Relaxed surfaces of Tl3AsS4 (I-43m)

Miller indices refer to the conventional cell with roughly a = 7.6 Å. A slab's termination, or an adsorbate's site, needn't be the most stable one. Unless it was free, the lattice is the bulk crystal's, which may come from another functional.

A (110) slab (3 As, 12 S and 9 Tl atoms), relaxed in r2SCAN+rVV10 with the first 12 atoms held:
24
Lattice="6.5722 0 0 -2.1907 6.1964 0 0 0 30.4986" pbc="T T F"
S 1.462 2.067 11.669
Tl 4.381 1.549 12.566
Tl 0 4.647 12.566
S 3.652 5.165 13.464
As 0 0 15.249
S 2.187 0 15.249
S -0.729 2.062 15.249
Tl 2.191 3.098 15.249
S 3.652 5.165 17.035
Tl 4.381 1.549 17.932
Tl 0 4.647 17.932
S 1.462 2.067 18.83
Tl 3.998 0.926 7.556
S 1.313 2.13 8.097
S 4.335 2.858 9.702
As 2.161 3.071 9.847
Tl -1.834 6.005 9.91
S 1.615 5.189 9.961
S 1.615 5.189 20.538
Tl -1.834 6.005 20.589
As 2.161 3.071 20.652
S 4.335 2.858 20.797
S 1.313 2.13 22.402
Tl 3.998 0.926 22.943

A (411) slab (6 As, 24 S and 18 Tl atoms), relaxed in r2SCAN+rVV10 with the first 21 atoms held:
48
Lattice="10.7324 0 0 -5.3662 11.3834 0 0 0 26.3198" pbc="T T F"
S 1.786 1.686 10.777
S 8.947 1.686 10.777
Tl -2.683 10.119 11.074
Tl 2.683 10.119 11.074
As 0 1.265 11.968
Tl 5.366 1.265 11.968
S 0 8.852 11.965
S 3.581 6.745 12.566
S 7.152 6.745 12.566
S 5.366 10.544 12.563
Tl 2.683 3.794 12.862
Tl 8.049 3.794 12.862
S 0 2.527 13.754
Tl 0 6.324 13.757
As 5.366 6.324 13.757
S 3.581 0.421 14.355
S 7.152 0.421 14.355
S 5.366 4.22 14.352
Tl -2.683 8.854 14.651
Tl 2.683 8.854 14.651
S 5.366 7.587 15.542
S 6.626 3.149 7.376
S 3.104 3.407 7.602
Tl 7.443 0.366 7.825
As 4.899 2.769 8.623
Tl 0.376 3.064 8.628
S 1.33 8.524 8.719
S 4.866 0.616 9.016
Tl 3.137 5.973 9.119
S -2.056 7.678 9.26
Tl 8.067 4.661 9.58
As -0.062 7.661 10.105
Tl 5.587 7.81 10.423
S 5.134 3.939 10.486
S 0.535 5.578 10.606
Tl 0.523 0.27 15.472
As -0.004 11.355 15.569
S -1.89 4.91 15.682
S -0.021 9.213 16.005
Tl 3.1 3.049 16.338
S 1.538 5.916 16.37
Tl 8.185 2.023 16.701
As -0.236 4.899 17.186
Tl 6.371 5.27 17.201
S 5.321 1.101 17.382
S 0.329 2.865 17.643
Tl 1.1 7.949 18.532
S -1.009 5.989 18.85

A (100) slab (3 As, 12 S and 9 Tl atoms), relaxed in r2SCAN+rVV10 with the first 8 atoms held:
24
Lattice="7.589 0 0 0 7.589 0 0 0 24.5143" pbc="T T F"
S 5.057 2.532 10.994
S 2.532 5.057 10.994
Tl 0 0 12.257
Tl 3.794 0 12.257
Tl 0 3.794 12.257
As 3.794 3.794 12.257
S 2.532 2.532 13.52
S 5.057 5.057 13.52
S 6.338 1.251 7.321
S 1.251 6.338 7.321
As 0 0 8.537
Tl 3.794 0 8.529
Tl 0 3.794 8.529
Tl 3.794 3.794 8.628
S 1.285 1.285 9.826
S 6.304 6.304 9.826
S 6.304 1.285 14.688
S 1.285 6.304 14.688
Tl 3.794 3.794 15.887
As 0 0 15.977
Tl 3.794 0 15.986
Tl 0 3.794 15.986
S 1.251 1.251 17.194
S 6.338 6.338 17.194

A (110) slab (4 As, 16 S and 12 Tl atoms), relaxed in r2SCAN+rVV10 with the first 12 atoms held:
32
Lattice="6.5722 0 0 -2.1907 6.1964 0 0 0 35.8648" pbc="T T F"
As 0 0 15.249
S 2.187 0 15.249
S -0.729 2.062 15.249
Tl 2.191 3.098 15.249
S 3.652 5.165 17.035
Tl 4.381 1.549 17.932
Tl 0 4.647 17.932
S 1.462 2.067 18.83
Tl 0 0 20.616
As 2.191 3.098 20.616
S 4.378 3.098 20.616
S 1.462 5.16 20.616
Tl 3.698 0.598 7.458
S 1.077 1.87 8.257
S 4.282 2.764 9.314
As 2.164 2.909 9.813
S 1.584 5.024 9.953
Tl -1.818 5.775 10.166
S 1.794 1.964 11.764
Tl 4.847 1.72 12.276
Tl 0.242 4.591 12.699
S 3.663 5.185 13.449
S 1.472 2.087 22.416
Tl 4.624 1.493 23.166
Tl 0.466 4.818 23.589
S 3.985 5.062 24.101
Tl 2.563 2.677 25.699
S -0.607 1.925 25.912
As 4.354 6.007 26.052
S -0.1 5.862 26.551
S 3.268 4.968 27.607
Tl -0.683 3.696 28.407

A (100) slab (5 As, 20 S and 15 Tl atoms), relaxed in r2SCAN+rVV10 with the first 12 atoms held:
40
Lattice="7.589 0 0 0 7.589 0 0 0 32.1032" pbc="T T F"
S 2.532 2.532 13.52
S 5.057 5.057 13.52
S 6.326 1.263 14.789
S 1.263 6.326 14.789
As 0 0 16.052
Tl 3.794 0 16.052
Tl 0 3.794 16.052
Tl 3.794 3.794 16.052
S 1.263 1.263 17.314
S 6.326 6.326 17.314
S 5.057 2.532 18.583
S 2.532 5.057 18.583
S 6.337 1.252 7.331
S 1.252 6.337 7.331
As 0 0 8.546
Tl 3.794 0 8.542
Tl 0 3.794 8.542
Tl 3.794 3.794 8.574
S 1.28 1.28 9.841
S 6.309 6.309 9.841
S 5.028 2.561 10.933
S 2.561 5.028 10.933
Tl 3.794 0 12.207
Tl 0 3.794 12.207
Tl 0 0 12.258
As 3.794 3.794 12.267
Tl 0 0 19.845
As 3.794 3.794 19.836
Tl 3.794 0 19.896
Tl 0 3.794 19.896
S 2.561 2.561 21.17
S 5.028 5.028 21.17
S 6.309 1.28 22.262
S 1.28 6.309 22.262
Tl 3.794 3.794 23.529
As 0 0 23.557
Tl 3.794 0 23.561
Tl 0 3.794 23.561
S 1.252 1.252 24.773
S 6.337 6.337 24.773
